Relaxed surfaces of SbNa2KSe3 (P213)

Miller indices refer to the conventional cell with roughly a = 9.1 Å. A slab's termination, or an adsorbate's site, needn't be the most stable one. Unless it was free, the lattice is the bulk crystal's, which may come from another functional.

A (100) slab (8 K, 16 Na, 8 Sb and 24 Se atoms), relaxed in r2SCAN+rVV10:
56
Lattice="9.1933 0 0 0 9.1933 0 0 0 33.6792" pbc="T T F"
Se 1.972 3.101 7.673
Na 0.868 0.466 8.312
Na 8.642 4.168 8.577
Se 9.129 7.01 9.031
K 3.075 6.05 9.051
Sb 6.653 7.237 9.615
Se 6.035 4.776 9.905
Se 3.192 0.132 10.059
Sb 2.48 2.606 10.112
K 6.052 1.609 10.656
Se 0.03 2.284 10.883
Na 0.638 8.58 11.658
Na 8.592 5.224 11.758
Se 6.866 7.858 12.088
Se 2.28 5.96 12.348
Na 5.217 5.234 12.854
Na 4 8.621 12.851
Se 4.75 2.294 13.622
K 1.593 2.993 13.773
Sb 7.216 1.998 14.252
Se 7.841 4.469 14.545
Se 1.377 9.045 14.583
Sb 2.007 6.569 14.825
K 7.622 7.624 15.273
Se 4.475 6.868 15.451
Na 3.986 0.622 16.218
Na 5.189 4.012 16.248
Se 6.92 1.376 16.723
Se 2.324 3.221 16.957
Na 0.592 0.584 17.432
Na 8.583 3.975 17.461
Se 9.072 6.922 18.229
K 3.025 6.166 18.406
Sb 6.604 7.221 18.854
Se 3.245 0.128 19.134
Se 5.974 4.745 19.097
Sb 2.619 2.599 19.427
K 6.19 1.604 19.906
Se 0.154 2.303 20.057
Na 8.596 5.169 20.828
Na 0.621 8.556 20.826
Se 6.877 7.83 21.332
Se 2.269 5.932 21.591
Na 3.995 8.566 21.921
Na 5.235 5.21 22.021
Se 4.627 2.312 22.796
K 1.455 2.988 23.023
Sb 7.077 1.99 23.568
Se 7.789 4.465 23.621
Se 1.438 9.014 23.775
Sb 2.057 6.553 24.065
Se 4.533 6.78 24.648
K 7.672 7.74 24.628
Na 4.045 0.429 25.102
Na 5.465 4.13 25.367
Se 6.569 1.496 26.007

A (110) slab (8 K, 16 Na, 8 Sb and 24 Se atoms), relaxed in r2SCAN+rVV10:
56
Lattice="9.1933 0 0 0 13.0013 0 0 0 28.4093" pbc="T T F"
Se 6.017 1.615 7.875
K 3.043 3.018 8.239
Se 9.153 3.863 8.844
Sb 7.104 9.783 8.862
Se 4.632 10.282 8.858
Sb 6.637 3.653 9.236
K 1.571 10.781 9.289
Na 8.491 0.989 9.459
Na 4.238 7.466 9.724
Na 5.221 -0.001 10.19
Na 0.45 6.292 10.305
Se 7.063 7.646 10.266
Se 2.225 0.802 10.389
Se 7.871 11.364 10.75
Se 3.233 4.97 10.999
Se 6.808 2.46 11.559
Na 0.558 3.199 11.736
Se 2.273 8.649 11.659
Na 5.229 9.844 11.812
K 6.185 5.501 12.539
Na 4.005 2.418 12.551
Na 8.575 8.916 12.564
Sb 1.982 12.522 12.593
Sb 2.587 6.47 12.99
Se 0.136 5.802 13.297
Se 4.449 12.325 13.258
K 7.591 0.048 13.566
Se 1.372 1.49 14.117
Se 5.969 8.261 14.293
K 2.995 9.703 14.843
Se 4.733 3.949 15.112
Se 9.045 10.427 15.151
Sb 7.184 3.281 15.419
Na 3.978 0.835 15.845
Sb 6.579 10.23 15.816
K 1.589 4.25 15.87
Na 8.602 7.333 15.858
Na 0.632 12.908 16.597
Na 5.155 6.551 16.674
Se 6.87 1.102 16.751
Se 2.211 7.291 16.85
Se 7.83 4.781 17.41
Se 3.274 11.389 17.659
Se 6.822 8.949 18.021
Se 2.466 2.105 18.143
Na 5.047 3.459 18.104
Na 0.624 9.752 18.219
Na 8.835 2.285 18.685
Na 3.894 8.762 18.95
K 6.167 11.972 19.12
Sb 2.04 6.098 19.173
Sb 2.508 12.969 19.548
Se 4.556 5.888 19.565
Se 0.036 12.47 19.551
K 7.639 6.733 20.17
Se 1.42 8.136 20.534

A (201) slab (12 K, 24 Na, 12 Sb and 36 Se atoms), relaxed in r2SCAN+rVV10 with the first 38 atoms held:
84
Lattice="9.1933 0 0 0 20.5569 0 0 0 29.8771" pbc="T T F"
Na 4.009 5.378 12.118
Se 9.06 13.798 12.068
Se 6.921 17.735 12.35
Na 0.588 16.708 12.644
Sb 6.588 13.773 12.746
Sb 1.992 2.672 13.02
Na 5.184 20.294 13.122
Se 2.325 19.268 13.416
Na 8.606 11.067 13.648
Se 4.463 2.647 13.697
K 7.618 3.407 13.852
Se 1.375 5.008 13.874
Se 3.222 15.526 13.994
Se 4.73 7.585 14.101
Na 8.576 19.729 14.187
Sb 7.202 7.058 14.527
K 1.576 8.165 14.615
Se 2.272 11.448 14.645
Na 5.214 10.554 14.739
Na 0.617 14.114 15.138
Se 6.869 13.22 15.232
K 6.172 16.504 15.262
Sb 2.605 17.61 15.35
Na 3.979 4.939 15.69
Se 0.134 17.084 15.776
Se 7.819 9.143 15.883
K 3.021 0.705 16.025
Se 5.971 19.66 16.003
Se 9.06 1.464 16.18
Na 4.009 13.601 16.229
Se 6.921 5.401 16.462
Na 0.588 4.374 16.755
Sb 6.588 1.439 16.857
Sb 1.992 10.895 17.131
Na 5.184 7.96 17.234
Se 2.325 6.933 17.527
Se 4.463 10.87 17.809
Na 8.606 19.29 17.759
K 3.036 4.74 7.831
Se 5.983 3.22 7.932
Se 9.106 5.647 8.093
Na 0.824 8.312 8.534
Sb 6.612 5.56 8.629
Se 1.903 10.951 9.152
Na 8.468 3.074 9.632
Se 3.145 7.26 9.991
Se 4.586 19.86 10.154
Na 8.548 11.496 10.389
Sb 7.048 19.354 10.364
Se 2.203 3.175 10.52
K 1.551 20.544 10.464
Na 5.195 2.322 10.615
Na 0.56 5.932 11.066
K 6.022 8.305 11.086
Sb 2.426 9.443 11.129
Se 6.826 5.104 11.188
Se 7.831 0.885 11.664
Se 9.178 8.824 11.715
K 2.994 12.91 11.724
Se 5.962 11.435 11.903
Na 4.154 17.468 11.896
Na 8.751 7.2 17.981
Se 1.366 13.233 17.974
Se 3.234 3.226 18.213
K 7.591 11.758 18.153
Se 4.581 15.844 18.162
Sb 7.022 15.225 18.748
Se 2.23 19.564 18.69
K 1.425 16.363 18.791
Na 5.157 18.736 18.811
Na 0.599 1.79 19.262
Se 6.8 0.936 19.357
K 6.148 4.124 19.413
Sb 2.451 5.314 19.513
Na 3.951 13.172 19.488
Se 9.183 4.808 19.723
Se 7.742 17.408 19.886
Na 3.871 1.037 20.245
Se 6.499 13.717 20.725
Sb 2.016 19.108 21.248
Na 5.421 16.357 21.343
Se 4.509 19.021 21.784
Se 1.386 0.892 21.946
K 7.633 19.929 22.046

A (210) slab (12 K, 24 Na, 12 Sb and 36 Se atoms), relaxed in r2SCAN+rVV10 with the first 34 atoms held:
84
Lattice="9.1933 0 0 0 20.5569 0 0 0 29.4269" pbc="T T F"
Sb 2.605 2.946 12.041
Se 0.134 2.269 12.066
Na 8.576 5.339 12.382
Na 3.979 17.274 12.934
Se 4.73 20.344 13.249
Sb 7.202 19.666 13.274
Se 6.869 11.839 13.424
Na 0.588 16.183 13.446
Sb 1.992 8.839 13.548
Se 5.971 4.195 13.793
Se 3.222 14.426 13.817
Se 6.921 17.18 13.827
Na 0.617 12.61 13.885
K 1.576 20.499 14.009
Se 4.463 8.413 14.075
Na 4.009 11.546 14.451
K 7.618 8.927 14.655
K 3.021 5.462 14.772
Na 8.606 2.844 14.976
Se 9.06 5.977 15.352
K 6.172 14.448 15.418
Na 5.214 1.78 15.542
Se 1.375 10.195 15.633
Se 2.325 17.767 15.599
Se 7.819 20.521 15.61
Sb 6.588 5.551 15.878
Se 2.272 2.551 16.003
Na 5.184 18.764 15.981
Se 0.134 14.603 16.178
Sb 2.605 15.281 16.153
Na 8.576 17.673 16.493
Na 3.979 9.051 17.045
Sb 7.202 11.443 17.386
Se 4.73 12.121 17.36
Se 2.238 19.321 7.933
Sb 7.164 7.32 9.112
Na 4.285 4.88 9.198
Se 4.693 7.777 9.29
Sb 2.081 17.25 9.311
Na 0.631 3.822 9.571
Se 3.205 2.154 9.682
Se 7.144 4.802 9.68
Se 6.059 12.206 9.681
K 1.648 8.26 9.859
Na 0.91 0.173 9.998
Se 4.494 16.847 10.102
K 3.153 13.793 10.443
K 7.681 16.897 10.402
Na 3.904 19.7 10.363
Na 8.539 11.177 10.999
Se 9.121 14.132 11.347
K 6.159 2.151 11.355
Se 7.922 8.186 11.41
Na 5.242 10.024 11.404
Se 2.311 5.446 11.454
Se 1.234 18.356 11.542
Sb 6.603 13.694 11.647
Se 2.249 10.759 11.874
Na 5.261 6.515 11.962
Na 0.664 7.874 17.465
Se 6.846 3.631 17.553
Sb 2.006 0.696 17.78
Se 5.83 16.591 17.885
Na 0.646 4.366 18.023
Se 3.326 6.204 18.017
Se 6.908 8.943 17.973
Se 4.525 0.258 18.08
K 1.562 12.239 18.072
Na 3.942 3.213 18.428
K 7.749 0.597 18.984
K 3.084 18.049 19.025
Na 8.501 15.246 19.064
Se 9.091 18.1 19.325
Na 5.506 14.217 19.429
K 6.245 6.13 19.567
Se 1.462 2.184 19.746
Se 2.548 9.587 19.747
Se 7.802 12.236 19.745
Na 5.228 10.568 19.856
Se 0.096 6.613 20.137
Sb 6.677 17.697 20.116
Na 8.882 9.51 20.229
Sb 2.567 7.07 20.315
Se 6.835 15.626 21.494

A (301) slab (16 K, 32 Na, 16 Sb and 48 Se atoms), relaxed in r2SCAN+rVV10 with the first 60 atoms held:
112
Lattice="9.1933 0 0 0 29.0718 0 0 0 30.4706" pbc="T T F"
Na 8.576 21.023 11.992
Se 7.819 2.062 12.261
Se 3.222 16.835 12.395
Na 8.606 12.372 12.683
Na 3.979 26.945 12.665
Sb 1.992 3.973 13.249
Sb 2.605 19.091 13.443
Se 6.921 27.511 13.363
K 6.172 17.983 13.512
Se 4.73 8.989 13.624
Se 2.272 12.891 13.616
K 3.021 22.8 13.594
Se 9.06 23.574 13.64
Na 0.617 15.599 13.728
Na 5.184 1.082 13.765
Se 1.375 6.406 13.764
Na 5.214 12.019 13.836
Se 5.971 21.212 13.799
Na 0.588 26.536 13.798
Se 4.463 4.044 13.923
Se 6.869 14.728 13.947
Se 0.134 18.629 13.94
K 7.618 4.818 13.969
Sb 7.202 8.528 14.121
K 1.576 9.636 14.051
Se 2.325 0.107 14.201
Sb 6.588 23.645 14.315
Na 8.576 0.673 14.899
Na 4.009 15.246 14.88
Se 7.819 10.783 15.168
Se 3.222 25.556 15.302
Na 3.979 6.595 15.572
Na 8.606 21.094 15.59
Sb 1.992 12.694 16.156
Se 6.921 7.161 16.27
Sb 2.605 27.812 16.35
K 6.172 26.704 16.419
K 3.021 2.45 16.502
Se 9.06 3.224 16.548
Se 4.73 17.71 16.531
Se 2.272 21.612 16.524
Na 0.617 24.321 16.635
Se 5.971 0.862 16.706
Na 0.588 6.186 16.706
Na 5.184 9.803 16.672
Se 1.375 15.128 16.671
Na 5.214 20.741 16.743
Se 4.463 12.765 16.83
Se 0.134 27.351 16.847
K 7.618 13.539 16.876
Se 6.869 23.449 16.854
Sb 7.202 17.249 17.028
K 1.576 18.357 16.959
Se 2.325 8.829 17.108
Sb 6.588 3.295 17.222
Na 8.576 9.394 17.806
Na 4.009 23.968 17.787
Se 7.819 19.505 18.075
Se 3.222 5.206 18.21
Na 3.979 15.317 18.479
K 3.047 5.32 7.832
Se 9.108 6.273 7.974
Na 0.834 8.978 8.043
Se 6 3.814 8.166
Se 1.967 11.678 8.264
Sb 6.613 6.238 8.514
Na 8.634 12.44 9.402
Se 3.167 8.125 9.609
Na 8.466 3.928 9.886
Sb 2.467 10.454 10.434
K 6.047 9.318 10.538
K 3.06 14.034 10.508
Se 2.201 4.133 10.702
Se 9.118 14.995 10.757
Se 4.593 0.22 10.872
Na 5.187 3.305 10.94
Na 0.567 6.961 10.866
Se 6.031 12.558 10.866
Na 0.958 17.754 10.95
K 1.542 0.988 11.126
Se 6.825 6.163 11.11
Se 0.013 9.93 11.068
Sb 7.067 28.883 11.213
Se 2.132 20.437 11.308
Sb 6.644 14.976 11.407
Na 3.993 6.543 11.99
Na 8.59 0.725 18.481
Sb 2.048 21.364 19.064
Se 6.729 15.903 19.162
K 6.139 6.28 19.344
Sb 2.47 7.457 19.258
Se 2.229 1.105 19.36
Se 4.61 26.41 19.403
Na 0.59 3.963 19.531
Na 5.555 18.586 19.521
Na 5.164 0.307 19.604
Se 9.189 7.048 19.598
Se 1.434 23.782 19.604
Se 4.522 21.345 19.713
Se 6.798 3.135 19.769
K 1.451 27.021 19.933
K 7.657 22.306 19.963
Sb 7.063 25.885 20.037
Na 3.869 3.34 20.584
Se 7.763 28.215 20.861
Na 4.037 23.9 21.069
Sb 2.017 1.03 21.957
Se 6.564 24.661 22.207
Se 1.404 3.454 22.305
Na 5.43 27.362 22.427
Se 4.511 0.995 22.496
K 7.644 1.948 22.638
